Relaxed structures from a DFT study of an O vacancy holding one H in amorphous In-Ga-Zn oxide (In:Ga:Zn = 2:3:1)

They can include metastable forms and reference structures, such as a clean host or a free molecule. Learned potentials proposed many of the starting structures, and made any amorphous part.

A periodic cell (Ga36HIn24O101Zn12, charge +1), relaxed in r2SCAN:
174
Lattice="12.9451 0 0 0 12.9451 0 0 0 12.9451" pbc="T T T"
Ga 3.46 9.226 0.046
O 0.671 1.267 0.207
In 12.907 3.431 0.151
In 2.948 5.691 0.184
O 10.114 9.308 0.26
O 5.671 0.097 0.56
O 7.113 3.45 0.638
O 0.657 11.423 0.566
In 7.735 0.27 0.671
O 6.515 6.484 0.949
O 9.288 1.752 0.988
O 1.709 4.134 1.018
Zn 5.326 3.318 1.054
O 6.992 9.308 1.406
O 12.841 9.063 1.481
In 2.054 0.705 1.605
O 4.222 4.841 1.642
In 11.142 1.1 1.734
O 3.942 2.179 1.718
H 1.954 7.245 1.682
In 8.183 7.608 1.693
O 12.374 6.193 1.774
Ga 10.984 9.179 1.843
O 8.943 5.316 1.913
O 3.121 9.531 1.878
O 11.921 3.026 2.034
Ga 8.108 2.798 2.087
O 8.439 11.837 2.062
Ga 12.928 11.216 2.285
Ga 2.833 3.611 2.418
O 7.098 1.353 2.52
In 10.88 4.89 2.542
Ga 1.495 8.598 2.527
O 11.136 10.885 2.484
In 5.218 0.579 2.595
O 12.894 0.096 2.749
Zn 5.543 5.975 2.684
Ga 7.199 10.612 2.662
O 9.896 8.102 2.814
O 3.227 12.556 2.935
Ga 3.836 10.75 3.045
O 5.574 11.376 3.111
Zn 0.712 5.878 3.218
O 1.863 2.128 3.281
O 1.066 10.282 3.431
O 6.496 4.254 3.5
O 9.062 3.388 3.582
O 10.499 0.774 3.746
Zn 0.137 2.985 3.736
O 2.235 4.795 3.748
O 7.308 6.821 3.659
Ga 8.215 5.169 3.753
In 9.713 11.778 3.764
O 12.285 4.715 4.117
O 1.107 7.601 4.068
O 8.347 10.254 4.135
O 4.567 6.579 4.3
O 4.887 1.647 4.488
O 9.853 5.905 4.534
Ga 12.417 0.131 4.64
Ga 9.842 7.776 4.632
In 2.836 0.885 4.794
Ga 5.61 3.363 4.807
O 3.394 10.25 4.795
In 9.337 1.907 5.118
Ga 3.249 5.573 5.059
Ga 1.616 10.714 5.13
O 11.363 8.69 5.212
O 11.333 11.707 5.239
O 12.577 1.844 5.252
O 5.988 9.194 5.311
O 1.215 12.486 5.288
O 7.92 0.374 5.362
In 6.132 7.145 5.539
Ga 0.161 8.022 5.561
O 4.265 4.163 5.77
Ga 7.672 9.875 5.798
O 8.535 8.126 5.935
In 11.301 5.014 5.98
Ga 4.842 10.57 5.96
O 4.213 12.517 6.064
O 6.703 2.843 6.238
In 5.963 0.799 6.301
O 10.013 3.411 6.323
O 0.89 9.584 6.422
O 6.582 11.338 6.441
O 2.334 1.892 6.627
O 7.388 5.606 6.597
O 2.451 6.249 6.582
O 12.641 6.628 6.61
In 11.352 10.247 6.682
Ga 0.514 2.303 6.81
O 0.088 4.065 6.93
O 9.103 10.707 7
Ga 8.388 12.498 6.995
O 9.804 0.743 7.215
Zn 3.648 3.316 7.429
Ga 8.57 6.831 7.361
O 10.215 6.094 7.541
Zn 3.144 0.267 7.625
Ga 6.772 4.142 7.578
Ga 1.01 5.527 7.602
O 5.402 7.35 7.568
O 4.411 10.162 7.78
O 4.643 1.567 8.017
Zn 3.757 6.527 7.993
In 9.884 2.733 8.235
O 7.083 0.114 8.278
O 12.871 1.381 8.268
O 11.106 8.82 8.282
In 2.373 9.751 8.331
Zn 5.751 11.482 8.328
O 2.198 11.828 8.442
O 2.4 4.445 8.549
O 5.205 4.556 8.524
O 11.898 11.38 8.481
Ga 11.46 6.953 8.635
O 7.97 7.926 8.681
O 7.949 3.356 8.81
Zn 0.523 12.548 8.832
Zn 10.585 12.785 8.792
In 8.934 9.732 8.978
O 0.259 6.398 9.113
In 5.939 8.505 9.176
O 3.119 7.925 9.251
O 11.244 3.97 9.351
O 6.917 10.406 9.426
O 0.695 9.309 9.519
Ga 11.926 9.918 9.725
O 10.338 1.418 9.833
Ga 4.869 1.511 9.849
O 9.403 11.674 9.903
In 12.3 2.279 10.08
Ga 2.443 3.82 10.245
O 3.147 2.014 10.294
O 10.535 6.622 10.296
In 7.483 12.409 10.33
Ga 5.278 4.591 10.369
In 1.427 7.597 10.491
O 5.293 12.782 10.525
Ga 7.747 2.866 10.604
O 10.198 9.359 10.604
O 0.498 0.317 10.72
O 5.881 2.839 10.692
Ga 10.623 4.843 10.841
O 1.054 3.094 11.163
O 3.655 4.787 11.228
O 6.394 5.64 11.313
O 6.269 8.5 11.263
O 8.016 1.218 11.427
O 8.978 4.033 11.362
O 12.181 10.815 11.445
Ga 1.899 1.296 11.527
Ga 10.29 7.884 11.739
Zn 9.909 1.526 11.879
O 11.506 2.45 11.995
O 1.292 6.183 12.019
O 12.228 8.025 12.002
In 9.955 11.015 12.02
O 1.885 9.116 12.075
O 7.858 11.475 12.231
Ga 4.57 12.347 12.239
Ga 5.788 7.1 12.3
Ga 12.715 12.551 12.289
O 11.598 5.056 12.414
Zn 6.602 9.972 12.523
O 4.655 10.524 12.484
O 2.963 0.197 12.57
Ga 0.227 9.661 12.622
O 8.974 7.02 12.689
In 8.001 5.183 12.826
O 4.048 7.466 12.769
Ga 12.653 6.478 12.932
O 10.936 12.781 12.862

A periodic cell (Ga36HIn24O101Zn12, charge +1), relaxed in HSE06:
174
Lattice="12.9451 0 0 0 12.9451 0 0 0 12.9451" pbc="T T T"
Ga 3.446 9.217 0.038
In 12.911 3.407 0.149
In 2.948 5.668 0.147
O 0.695 1.259 0.216
O 10.11 9.311 0.253
O 5.671 0.054 0.58
O 7.125 3.473 0.649
O 0.637 11.418 0.562
In 7.728 0.257 0.678
O 9.278 1.73 0.989
O 1.706 4.136 1.001
O 6.534 6.473 0.971
Zn 5.337 3.328 1.068
O 7.01 9.304 1.44
O 12.828 9.057 1.468
In 2.103 0.748 1.587
O 4.217 4.85 1.623
O 3.944 2.186 1.717
H 1.941 7.256 1.678
In 8.191 7.602 1.698
In 11.117 1.1 1.757
O 12.379 6.182 1.755
Ga 10.982 9.172 1.832
O 8.971 5.293 1.912
O 3.113 9.535 1.863
O 11.907 3.019 2.022
Ga 8.116 2.79 2.077
O 8.422 11.844 2.083
Ga 12.916 11.239 2.276
Ga 2.83 3.63 2.405
O 7.074 1.367 2.485
In 10.902 4.894 2.523
Ga 1.476 8.612 2.515
O 11.136 10.87 2.483
In 5.219 0.573 2.601
Zn 5.545 5.966 2.707
Ga 7.193 10.616 2.686
O 12.849 0.105 2.755
O 9.891 8.108 2.816
O 3.228 12.57 2.914
Ga 3.819 10.761 3.021
O 5.561 11.371 3.11
Zn 0.717 5.896 3.219
O 1.868 2.14 3.268
O 1.06 10.3 3.404
O 6.489 4.263 3.511
O 9.034 3.368 3.591
Zn 0.123 2.969 3.728
O 2.257 4.822 3.732
Ga 8.229 5.155 3.735
O 7.337 6.811 3.662
O 10.455 0.767 3.756
In 9.731 11.759 3.753
O 12.284 4.714 4.096
O 1.076 7.629 4.058
O 8.346 10.273 4.15
O 4.603 6.568 4.351
O 4.889 1.649 4.472
O 9.853 5.9 4.54
Ga 12.424 0.126 4.646
Ga 9.825 7.767 4.631
In 2.836 0.899 4.782
Ga 5.612 3.355 4.808
O 3.38 10.261 4.763
In 9.314 1.903 5.127
Ga 3.271 5.552 5.065
Ga 1.604 10.712 5.105
O 11.332 8.683 5.233
O 11.334 11.705 5.236
O 12.587 1.834 5.251
O 5.981 9.189 5.313
O 1.223 12.485 5.262
O 7.877 0.407 5.398
In 6.184 7.155 5.544
Ga 0.137 8.031 5.556
O 4.25 4.13 5.756
Ga 7.658 9.882 5.799
O 8.511 8.116 5.94
Ga 4.821 10.584 5.926
In 11.314 5.007 5.963
O 4.204 12.544 6.029
O 6.689 2.844 6.244
In 5.939 0.809 6.316
O 10.038 3.391 6.318
O 0.845 9.611 6.396
O 6.564 11.331 6.427
O 2.331 1.886 6.607
O 7.383 5.615 6.634
O 2.467 6.236 6.586
O 12.663 6.618 6.589
In 11.369 10.253 6.677
Ga 0.523 2.311 6.808
O 0.087 4.07 6.897
O 9.089 10.71 7
Ga 8.36 12.498 6.999
O 9.776 0.738 7.223
Zn 3.661 3.331 7.447
Ga 8.603 6.812 7.358
O 10.248 6.092 7.524
Zn 3.139 0.272 7.6
Ga 6.782 4.124 7.591
Ga 1.017 5.506 7.606
O 5.477 7.414 7.629
O 4.319 10.23 7.705
Zn 3.719 6.843 7.878
O 4.646 1.55 8.028
In 9.904 2.729 8.229
O 7.063 0.06 8.296
O 12.866 1.415 8.273
O 11.107 8.833 8.278
Zn 5.763 11.386 8.31
In 2.351 9.843 8.383
O 2.325 4.348 8.537
O 5.228 4.503 8.532
O 11.878 11.389 8.479
O 2.176 11.889 8.491
Ga 11.465 6.963 8.63
O 8.093 7.884 8.73
O 7.976 3.337 8.805
Zn 0.485 12.579 8.842
Zn 10.554 12.787 8.795
In 8.976 9.743 8.958
O 0.265 6.418 9.093
O 3.061 8.019 9.254
In 6.122 8.393 9.289
O 11.242 3.963 9.359
O 6.942 10.348 9.419
O 0.671 9.337 9.524
Ga 11.911 9.939 9.731
O 10.351 1.426 9.829
Ga 4.88 1.495 9.855
O 9.393 11.668 9.915
In 12.299 2.288 10.091
Ga 2.443 3.786 10.235
O 3.163 1.995 10.315
O 10.55 6.623 10.295
In 7.476 12.394 10.334
Ga 5.279 4.572 10.364
In 1.397 7.622 10.478
Ga 7.763 2.853 10.596
O 10.201 9.362 10.603
O 5.308 12.776 10.551
O 0.482 0.319 10.736
O 5.899 2.827 10.69
Ga 10.626 4.846 10.837
O 1.061 3.07 11.168
O 3.65 4.765 11.209
O 6.371 5.641 11.32
O 6.326 8.47 11.339
O 8.026 1.207 11.416
O 8.973 4.048 11.354
Ga 1.9 1.275 11.522
O 12.164 10.822 11.453
Ga 10.291 7.885 11.735
Zn 9.917 1.504 11.881
O 11.516 2.426 12.003
O 1.307 6.216 12.007
O 12.221 8.021 12.006
In 9.955 11.012 12.021
O 1.875 9.127 12.066
O 7.866 11.476 12.234
Ga 4.573 12.33 12.245
Ga 5.779 7.076 12.345
Ga 12.705 12.56 12.304
O 11.635 5.037 12.387
O 4.653 10.505 12.475
O 2.972 0.188 12.569
Ga 0.217 9.665 12.62
Zn 6.606 9.98 12.572
O 8.998 7.007 12.708
In 8.01 5.185 12.823
O 4.042 7.456 12.776
Ga 12.664 6.47 12.918
O 10.93 12.772 12.881

A periodic cell (Ga36In24O102Zn12), relaxed in r2SCAN:
174
Lattice="12.9451 0 0 0 12.9451 0 0 0 12.9451" pbc="T T T"
Ga 3.482 9.213 0.021
O 0.601 1.317 0.136
In 0.013 3.429 0.141
In 2.857 5.727 0.232
Ga 12.885 6.707 0.269
O 10.23 9.233 0.301
O 5.692 0.085 0.52
O 7.099 3.439 0.624
O 0.722 11.587 0.554
In 7.758 0.265 0.667
O 9.284 1.784 0.97
O 6.485 6.452 0.975
Zn 5.317 3.378 1.059
O 1.703 4.094 1.064
O 0.043 9.27 1.402
O 1.482 6.92 1.516
O 6.923 9.312 1.456
In 1.883 0.549 1.571
O 3.989 2.188 1.718
O 4.188 4.864 1.655
In 8.12 7.608 1.722
In 11.069 1.104 1.815
O 11.73 7.035 1.812
O 8.919 5.26 1.915
Ga 11.077 8.832 1.895
O 3.145 9.422 1.878
O 11.879 3.016 1.973
O 8.478 11.792 2.031
Ga 8.064 2.797 2.1
In 10.965 5.084 2.177
Ga 12.874 11.125 2.22
Ga 2.847 3.544 2.419
In 5.185 0.573 2.54
O 7.103 1.3 2.502
Ga 1.494 8.624 2.477
O 11.15 10.634 2.526
O 12.793 0.029 2.72
Zn 5.53 5.924 2.73
Ga 7.177 10.639 2.684
O 9.6 8.352 2.946
O 3.191 12.524 2.875
Ga 3.785 10.721 3.042
O 5.523 11.373 3.085
O 1.811 2.052 3.195
Zn 0.896 5.936 3.208
O 1.125 10.351 3.391
O 6.483 4.194 3.463
Zn 0.105 3.035 3.633
O 8.991 3.324 3.626
Ga 8.259 5.116 3.75
O 7.285 6.742 3.691
In 9.781 11.623 3.731
O 10.44 0.693 3.788
O 2.274 4.671 3.827
O 12.317 4.859 3.825
O 1.172 7.684 4.049
O 8.218 10.378 4.227
O 4.582 6.558 4.358
O 4.888 1.605 4.467
Ga 12.379 0.117 4.626
O 9.816 5.925 4.569
In 2.811 0.871 4.738
Ga 9.742 7.781 4.666
Ga 5.647 3.299 4.799
O 3.351 10.22 4.796
In 9.287 1.881 5.146
O 12.581 1.864 5.145
Ga 3.312 5.486 5.093
Ga 1.572 10.72 5.122
O 11.3 8.663 5.222
O 11.334 11.674 5.269
O 1.176 12.497 5.287
O 7.894 0.349 5.439
O 5.939 9.178 5.402
Ga 0.126 8.035 5.493
In 6.18 7.128 5.569
O 4.343 4.113 5.806
In 11.325 5.029 5.826
Ga 7.597 9.919 5.873
O 8.449 8.119 6.001
Ga 4.759 10.568 5.986
O 4.113 12.511 6.014
O 6.743 2.778 6.229
In 5.926 0.72 6.277
O 10.086 3.395 6.288
O 12.708 6.551 6.416
O 0.78 9.611 6.397
O 6.456 11.375 6.48
O 2.342 1.896 6.572
O 2.487 6.208 6.582
Ga 0.525 2.304 6.709
O 7.387 5.567 6.651
In 11.38 10.199 6.705
O 0.076 4.057 6.797
O 9.048 10.702 7.043
Ga 8.409 12.521 7.061
O 9.819 0.765 7.269
Ga 8.594 6.777 7.389
Zn 3.659 3.306 7.458
Ga 0.991 5.5 7.531
O 10.252 6.064 7.539
Zn 3.104 0.269 7.59
Ga 6.78 4.063 7.583
O 5.467 7.35 7.66
O 4.316 10.209 7.79
Zn 3.699 6.808 7.902
O 4.656 1.501 7.995
O 12.861 1.399 8.172
In 9.953 2.794 8.234
O 11.066 8.758 8.326
O 7.113 0.059 8.356
In 2.342 9.821 8.444
Zn 5.738 11.415 8.393
O 2.289 4.334 8.516
O 5.219 4.421 8.538
O 11.863 11.354 8.496
O 2.158 11.887 8.507
O 7.992 3.311 8.815
Ga 11.38 6.828 8.784
O 8.093 7.812 8.803
Zn 0.453 12.572 8.789
Zn 10.564 12.781 8.847
O 0.238 6.412 9.007
In 8.99 9.683 9.005
O 3.033 7.968 9.277
In 6.1 8.376 9.304
O 11.281 4.049 9.357
O 6.955 10.328 9.429
O 0.65 9.322 9.556
Ga 4.895 1.483 9.825
Ga 11.883 9.894 9.752
O 10.44 1.437 9.861
In 12.377 2.348 9.977
O 9.447 11.62 9.961
Ga 2.461 3.852 10.241
O 3.178 2.018 10.272
Ga 5.289 4.542 10.375
In 7.517 12.366 10.36
O 10.673 6.464 10.521
In 1.332 7.553 10.493
O 5.295 12.743 10.512
Ga 7.78 2.828 10.613
O 0.458 0.386 10.673
O 5.916 2.79 10.704
O 10.232 9.287 10.667
O 1.077 3.086 11.149
Ga 10.754 4.651 11.092
O 3.68 4.768 11.238
O 6.385 5.653 11.286
O 8.087 1.184 11.427
O 8.96 4.039 11.388
O 6.296 8.481 11.363
Ga 1.916 1.308 11.483
O 12.175 10.871 11.463
O 11.396 2.905 11.823
Zn 10 1.57 11.885
O 1.238 6.05 11.906
Ga 10.382 7.827 11.86
O 12.374 8.06 11.989
O 1.95 9.181 11.996
In 9.975 10.952 12.105
Ga 4.556 12.357 12.227
Ga 5.749 7.056 12.337
O 7.884 11.438 12.253
Ga 12.696 12.604 12.253
Ga 0.304 9.734 12.545
O 4.656 10.538 12.502
O 2.944 0.215 12.556
Zn 6.592 9.981 12.589
O 8.951 7.024 12.737
In 7.973 5.19 12.824
O 4.02 7.452 12.753
O 10.926 12.874 12.827
O 11.7 5.2 12.922

A periodic cell (Ga36HIn24O101Zn12, net moment 1 μB), relaxed in r2SCAN:
174
Lattice="12.9451 0 0 0 12.9451 0 0 0 12.9451" pbc="T T T"
In 0.002 3.434 0.146
In 2.916 5.613 0.099
O 4.086 7.391 0.096
O 11.934 5.289 0.324
O 10.323 9.212 0.305
O 0.294 1.286 0.358
O 5.595 12.73 0.489
In 7.707 0.074 0.615
O 7.115 3.45 0.596
Ga 12.84 6.866 0.611
O 0.836 11.617 0.565
O 6.49 6.481 0.828
O 9.32 1.616 0.917
O 1.751 4.084 0.999
Zn 5.328 3.348 1.077
H 1.437 6.842 1.109
O 0.297 9.228 1.376
In 1.964 0.687 1.475
In 8.082 7.591 1.626
In 11.206 1.044 1.727
O 3.945 2.153 1.697
O 4.179 4.819 1.673
Ga 4.781 8.214 1.677
O 6.46 9.127 1.705
Ga 8.12 2.659 1.946
O 8.918 5.355 1.855
O 11.803 3.019 1.96
Ga 10.992 8.886 1.979
O 8.354 11.559 1.986
O 11.715 7.18 2.101
In 10.955 5.095 2.248
Ga 0.021 11.17 2.21
O 7.06 1.218 2.346
O 3.38 9.322 2.268
Ga 2.81 3.581 2.44
In 5.128 0.521 2.484
O 11.245 10.628 2.543
Ga 1.607 8.828 2.628
O 12.806 0.001 2.811
Zn 5.49 5.883 2.753
Ga 7.014 10.557 2.782
O 9.405 8.479 2.899
O 3.125 12.568 2.931
O 1.796 2.095 3.215
O 5.461 11.431 3.259
O 6.397 4.183 3.438
O 1.248 10.487 3.44
Ga 3.717 10.815 3.363
O 8.932 3.3 3.477
Zn 0 2.894 3.595
Ga 8.182 5.075 3.639
O 7.237 6.727 3.631
O 10.367 0.665 3.661
In 9.7 11.596 3.663
O 2.308 4.718 3.88
O 12.171 4.672 3.923
O 1.077 7.684 3.917
Zn 0.743 5.793 4.113
O 8.117 10.398 4.291
O 4.889 1.527 4.449
O 4.565 6.598 4.364
O 9.728 5.893 4.492
Ga 9.529 7.743 4.581
Ga 12.302 0.074 4.665
In 2.773 0.858 4.817
Ga 5.638 3.232 4.787
In 9.224 1.874 5
O 3.256 10.211 5.087
O 12.505 1.821 5.178
Ga 3.413 5.454 5.156
O 11.064 8.621 5.168
O 11.184 11.672 5.239
Ga 12.841 8.096 5.314
Ga 1.486 10.751 5.286
O 7.964 0.261 5.402
O 1.092 12.52 5.426
In 6.162 7.17 5.562
O 5.835 9.255 5.554
O 4.369 4.046 5.837
In 11.179 4.965 5.853
O 12.792 6.413 5.985
O 8.291 8.087 5.952
Ga 7.514 9.971 5.951
O 6.86 2.731 6.1
In 5.958 0.624 6.187
O 9.947 3.345 6.233
O 0.418 9.614 6.209
O 4.015 12.479 6.16
Ga 4.661 10.574 6.326
O 2.455 6.22 6.535
O 2.338 1.923 6.632
O 6.395 11.438 6.644
Ga 0.497 2.258 6.722
O 7.372 5.533 6.652
In 11.289 10.199 6.67
O 0.026 4.02 6.79
Ga 8.534 12.514 7.041
O 9.017 10.657 7.076
O 9.996 0.676 7.227
Ga 0.966 5.477 7.444
Ga 8.518 6.784 7.372
Ga 6.789 3.981 7.502
O 10.235 6.152 7.474
O 5.318 7.267 7.519
Zn 3.614 3.332 7.567
Zn 3.174 0.379 7.811
O 4.884 1.521 7.807
Zn 3.472 7.09 7.86
In 9.904 2.612 8.15
O 12.916 1.294 8.186
O 4.532 10.174 8.216
O 11.05 8.787 8.304
O 7.372 0.153 8.361
O 11.996 11.343 8.44
O 5.234 4.275 8.497
O 2.221 4.462 8.57
Zn 5.815 11.627 8.641
Ga 11.346 6.924 8.728
O 7.956 7.885 8.707
O 7.995 3.24 8.763
O 0.193 6.509 8.804
Zn 0.637 12.446 8.784
Zn 10.755 12.758 8.841
O 2.441 11.991 8.994
O 11.252 3.939 9.134
In 5.872 8.506 9.052
In 9.01 9.635 9.078
O 0.777 9.351 9.392
O 3.284 7.947 9.525
Ga 5.039 1.571 9.632
O 7.048 10.398 9.597
O 3.223 1.836 9.742
Ga 12.03 9.905 9.709
O 10.471 1.388 9.895
In 12.406 2.314 9.947
In 2.926 10.103 9.909
O 9.645 11.559 9.953
Ga 5.264 4.481 10.312
In 7.807 12.5 10.3
Ga 2.138 4.424 10.376
In 1.309 7.605 10.409
O 5.534 12.903 10.368
O 10.74 6.418 10.47
Ga 7.77 2.82 10.57
O 0.48 0.414 10.686
O 5.936 2.777 10.716
O 10.369 9.212 10.663
Ga 10.626 4.592 10.755
Ga 2.102 1.32 11.054
O 1.165 3 11.109
O 6.154 8.39 11.121
O 6.373 5.589 11.213
O 8.912 4.083 11.28
O 3.743 4.531 11.308
O 1.479 5.814 11.445
O 4.45 10.72 11.405
O 8.143 1.242 11.466
O 12.306 10.831 11.468
Zn 6.353 10.218 11.601
O 11.385 3.116 11.727
O 2.046 9.217 11.719
Zn 10.065 1.599 11.908
Ga 10.506 7.785 11.876
Ga 4.527 12.439 11.979
Ga 5.674 7.013 12.146
O 12.488 7.944 12.073
In 10.075 10.9 12.063
O 7.915 11.379 12.146
Ga 12.767 12.613 12.261
O 2.967 0.443 12.408
Ga 0.539 9.747 12.52
O 8.996 7.038 12.662
In 7.971 5.207 12.759
O 10.946 12.802 12.751

A periodic cell (Ga36HIn24O101Zn12, net moment 1 μB), relaxed in HSE06:
174
Lattice="12.9451 0 0 0 12.9451 0 0 0 12.9451" pbc="T T T"
In 2.923 5.614 0.092
O 4.099 7.373 0.083
In 0.005 3.421 0.154
O 10.325 9.236 0.291
O 0.341 1.289 0.359
O 11.973 5.278 0.351
O 5.595 12.719 0.496
In 7.7 0.064 0.622
O 7.127 3.472 0.613
Ga 12.846 6.875 0.609
O 0.826 11.607 0.56
O 6.516 6.483 0.797
O 9.312 1.597 0.921
O 1.762 4.079 0.98
Zn 5.343 3.361 1.116
H 1.449 6.847 1.107
O 0.309 9.222 1.363
In 2.004 0.721 1.471
In 8.064 7.577 1.647
In 11.187 1.035 1.741
O 3.947 2.151 1.711
O 4.172 4.819 1.677
Ga 4.779 8.196 1.687
O 6.469 9.124 1.708
Ga 8.125 2.651 1.941
O 8.937 5.333 1.865
O 11.8 2.996 1.954
Ga 10.974 8.88 1.961
O 8.354 11.567 1.991
O 11.708 7.186 2.083
In 10.967 5.101 2.232
Ga 0.025 11.165 2.203
O 7.039 1.227 2.314
O 3.377 9.326 2.259
Ga 2.805 3.594 2.435
In 5.129 0.517 2.486
O 11.256 10.605 2.549
Ga 1.609 8.828 2.618
Zn 5.466 5.885 2.791
Ga 7.016 10.558 2.773
O 12.774 12.935 2.807
O 9.402 8.46 2.896
O 3.127 12.573 2.922
O 1.803 2.099 3.216
O 5.459 11.428 3.239
Ga 3.717 10.816 3.345
O 1.255 10.486 3.428
O 8.9 3.28 3.489
O 6.381 4.181 3.457
Zn 12.934 2.881 3.597
Ga 8.18 5.065 3.634
O 7.237 6.712 3.633
In 9.72 11.577 3.649
O 10.338 0.648 3.657
O 2.308 4.732 3.873
O 12.156 4.669 3.908
O 1.058 7.689 3.902
Zn 0.735 5.79 4.114
O 8.124 10.417 4.283
O 4.889 1.523 4.449
O 4.576 6.573 4.431
O 9.714 5.885 4.512
Ga 9.534 7.732 4.58
Ga 12.323 0.052 4.665
In 2.779 0.856 4.813
Ga 5.62 3.235 4.802
In 9.239 1.867 4.997
O 3.272 10.222 5.076
O 12.511 1.798 5.177
Ga 3.397 5.44 5.179
O 11.059 8.617 5.178
O 11.189 11.666 5.236
Ga 12.833 8.091 5.305
Ga 1.498 10.736 5.271
O 7.945 0.309 5.431
O 1.11 12.505 5.402
In 6.17 7.18 5.578
O 5.853 9.261 5.566
O 4.319 4.009 5.837
In 11.175 4.96 5.847
O 8.291 8.087 5.942
Ga 7.528 9.982 5.94
O 12.785 6.406 5.968
O 6.821 2.749 6.126
O 4.026 12.479 6.146
In 5.945 0.639 6.187
O 9.973 3.321 6.231
O 0.416 9.612 6.187
Ga 4.679 10.585 6.319
O 2.443 6.217 6.55
O 2.326 1.895 6.626
O 6.412 11.457 6.627
Ga 0.492 2.251 6.724
O 7.362 5.55 6.685
In 11.299 10.199 6.668
O 0.028 4.016 6.77
Ga 8.51 12.518 7.045
O 9.013 10.666 7.077
O 9.974 0.671 7.247
Ga 0.957 5.468 7.45
Ga 8.529 6.795 7.367
Ga 6.789 3.99 7.52
O 10.239 6.157 7.47
O 5.321 7.292 7.527
Zn 3.604 3.312 7.584
Zn 3.172 0.354 7.801
O 4.879 1.483 7.827
Zn 3.47 7.143 7.833
In 9.904 2.603 8.148
O 12.922 1.303 8.198
O 4.558 10.185 8.204
O 11.036 8.796 8.297
O 7.369 0.136 8.387
O 11.985 11.341 8.44
O 5.231 4.263 8.506
O 2.196 4.44 8.575
Zn 5.839 11.631 8.634
Ga 11.342 6.935 8.725
O 7.969 7.911 8.689
O 8.009 3.241 8.763
O 0.184 6.511 8.794
Zn 0.625 12.447 8.806
Zn 10.743 12.757 8.845
In 5.899 8.526 9.036
O 2.428 11.962 8.973
O 11.244 3.921 9.132
In 9.017 9.651 9.073
O 0.747 9.345 9.4
O 3.242 7.985 9.497
Ga 5.038 1.559 9.648
O 7.062 10.4 9.601
Ga 12.014 9.91 9.712
O 3.228 1.824 9.764
O 10.487 1.393 9.898
In 2.924 10.106 9.908
In 12.405 2.318 9.95
O 9.64 11.561 9.966
Ga 5.263 4.474 10.318
In 7.811 12.507 10.317
Ga 2.133 4.433 10.377
In 1.305 7.618 10.4
O 5.545 12.906 10.394
O 10.738 6.418 10.464
Ga 7.776 2.827 10.568
O 0.487 0.421 10.699
O 5.946 2.777 10.704
Ga 10.62 4.592 10.739
O 10.364 9.216 10.656
Ga 2.099 1.335 11.073
O 1.158 3.008 11.102
O 6.139 8.388 11.096
O 6.372 5.586 11.206
O 8.911 4.093 11.28
O 3.739 4.533 11.302
O 1.502 5.838 11.433
O 4.444 10.73 11.396
O 8.155 1.252 11.456
O 12.296 10.84 11.468
Zn 6.345 10.217 11.584
O 11.391 3.131 11.726
O 2.03 9.232 11.699
Zn 10.072 1.604 11.911
Ga 10.505 7.794 11.873
Ga 4.529 12.44 11.986
Ga 5.684 7.015 12.134
O 12.476 7.943 12.076
In 10.083 10.912 12.055
O 7.925 11.39 12.148
Ga 12.777 12.621 12.273
O 2.977 0.45 12.413
Ga 0.534 9.757 12.515
O 9.031 7.029 12.697
In 7.98 5.215 12.76
O 10.963 12.812 12.765
